Relaxed surfaces of LiRbK2Ge3Si (P212121)

Miller indices refer to the conventional cell with roughly a = 7.8 Å, b = 9.8 Å, c = 12.6 Å. A slab's termination, or an adsorbate's site, needn't be the most stable one. Unless it was free, the lattice is the bulk crystal's, which may come from another functional.

A (001) slab (12 Ge, 8 K, 4 Li, 4 Rb and 4 Si atoms), relaxed in r2SCAN:
32
Lattice="7.8121 0 0 0 9.8421 0 0 0 26.9326" pbc="T T F"
K 2.561 5.359 8.122
K 2.452 9.363 8.082
Ge 1.169 2.44 9.138
Rb 5.232 2.424 9.06
Ge 7.753 7.319 9.073
Ge 5.562 8.58 9.433
Si 5.628 6.134 9.508
Li 7.802 4.891 10.341
Li 7.782 9.739 10.404
Si 2.214 1.215 11.042
Ge 2.294 3.652 11.115
Ge 0.075 2.409 11.493
Ge 6.658 7.351 11.459
Rb 2.77 7.352 11.637
K 5.141 0.511 12.674
K 5.214 4.373 12.701
K 1.308 0.548 14.232
K 1.235 4.41 14.258
Rb 6.676 7.412 15.295
Ge 3.982 2.512 15.44
Ge 2.752 7.413 15.473
Ge 6.2 1.269 15.817
Si 6.12 3.706 15.891
Li 3.876 5.024 16.529
Li 3.896 0.03 16.591
Si 1.722 8.629 17.425
Ge 1.656 6.183 17.5
Ge 5.075 2.481 17.795
Rb 1.326 2.497 17.873
Ge 3.847 7.444 17.859
K 6.467 9.404 18.81
K 6.358 5.401 18.85

A (010) slab (24 Ge, 16 K, 8 Li, 8 Rb and 8 Si atoms), relaxed in r2SCAN:
64
Lattice="7.8121 0 0 0 12.5098 0 0 0 35.4715" pbc="T T F"
Li 3.389 3.652 8.073
K 6.544 0.403 8.578
K 2.783 11.624 8.733
Ge 1.474 2.386 9.06
Si 5.726 9.755 9.09
Ge 3.864 2.059 10.123
Rb 6.673 4.591 10.26
Rb 2.801 7.959 10.277
Ge 7.805 10.375 10.298
Ge 2.62 4.348 10.386
Ge 6.685 8.081 10.59
Si 1.772 2.294 11.459
Ge 5.532 10.195 11.547
K 6.591 0.755 12.25
K 2.619 11.679 12.372
Li 3.895 3.124 12.748
Li 7.752 9.375 12.82
K 1.183 5.612 13.316
K 5.099 7.107 13.488
Ge 6.149 3.833 13.914
Si 2.143 8.749 14.169
Rb 1.176 1.859 15.241
Ge 4.98 1.92 15.2
Ge 3.95 4.3 15.184
Rb 5.054 10.694 15.288
Ge 0.016 8.279 15.361
Ge 1.047 10.654 15.363
Si 6.104 3.839 16.348
Ge 2.238 8.726 16.602
K 1.235 5.513 17.12
K 5.14 6.999 17.289
Li 3.931 3.162 17.666
Li 7.788 9.417 17.805
K 6.578 0.745 18.183
K 2.671 11.768 18.352
Ge 1.668 2.471 18.869
Si 5.614 10.093 19.124
Ge 3.891 2.024 20.11
Ge 2.859 4.399 20.109
Rb 6.664 4.439 20.183
Rb 2.73 8.114 20.231
Ge 6.738 8.174 20.272
Ge 7.769 10.555 20.287
Si 1.763 2.494 21.303
Ge 5.569 10.088 21.557
K 6.62 0.852 21.984
K 2.723 11.867 22.155
Li 3.966 3.12 22.651
Li 0.011 9.379 22.723
K 1.287 5.424 23.1
K 5.127 7.01 23.222
Ge 6.186 3.94 23.925
Si 2.134 8.549 24.013
Ge 5.033 1.826 24.882
Ge 1.286 10.602 25.086
Rb 1.105 1.704 25.195
Ge 3.913 4.12 25.173
Rb 5.045 10.846 25.211
Ge 0.042 8.314 25.349
Si 5.992 3.5 26.382
Ge 2.432 8.641 26.412
K 1.123 5.369 26.738
K 5.174 6.658 26.894
Li 0.517 9.907 27.399

A (011) slab (24 Ge, 16 K, 8 Li, 8 Rb and 8 Si atoms), relaxed in r2SCAN:
64
Lattice="7.8121 0 0 0 15.9174 0 0 0 31.3192" pbc="T T F"
Li 3.418 12.326 7.664
Si 1.987 4.166 9.087
Rb 4.88 6.145 9.054
Rb 6.765 14.226 9.062
Ge 2.687 14.265 9.15
Ge 1.533 11.897 9.221
Ge 1.051 6.413 9.277
K 7.083 9.491 9.672
K 4.877 2.349 9.854
Ge 3.918 12.19 10.244
Ge 7.761 4.367 10.459
K 1.34 1.23 10.649
K 2.728 9 10.909
Si 1.859 13.198 11.232
Ge 2.221 5.29 11.321
Li 3.953 14.659 11.705
Li 0.031 6.678 11.863
Ge 6.221 0.073 12.154
Si 5.659 8.114 12.415
K 6.558 12.306 12.571
K 5.195 4.518 12.883
Ge 3.993 1.125 12.953
Ge 7.81 9.155 13.103
K 1.209 3.268 13.751
K 2.707 11.33 13.903
Si 6.14 1.441 14.164
Ge 5.065 15.102 14.301
Ge 5.59 9.579 14.364
Rb 1.209 15.1 14.44
Rb 2.765 7.173 14.506
Ge 6.735 7.27 14.511
Li 3.943 1.739 15.587
Li 0.037 9.729 15.732
Ge 2.829 4.197 16.808
Rb 6.671 4.295 16.813
Rb 5.115 12.285 16.88
Ge 1.684 1.889 16.956
Ge 1.159 12.284 17.019
Si 2.233 10.027 17.156
K 6.613 0.138 17.417
K 5.116 8.2 17.568
Ge 3.904 2.312 18.217
K 1.289 6.95 18.436
Ge 0.087 10.343 18.366
K 2.652 15.079 18.748
Si 1.753 3.354 18.904
Ge 2.315 11.395 19.166
Li 3.937 4.79 19.456
Li 0.047 12.727 19.614
Ge 6.127 6.178 19.998
Si 5.765 14.187 20.087
K 6.634 2.468 20.411
K 5.246 10.238 20.67
Ge 3.855 7.1 20.86
Ge 0.012 15.196 21.076
K 0.971 9.119 21.465
K 3.177 1.977 21.647
Ge 4.957 5.055 22.042
Ge 5.439 15.488 22.098
Si 5.893 7.302 22.232
Ge 6.593 13.121 22.17
Rb 0.974 5.323 22.265
Rb 2.859 13.159 22.258
Li 7.324 15.059 23.655
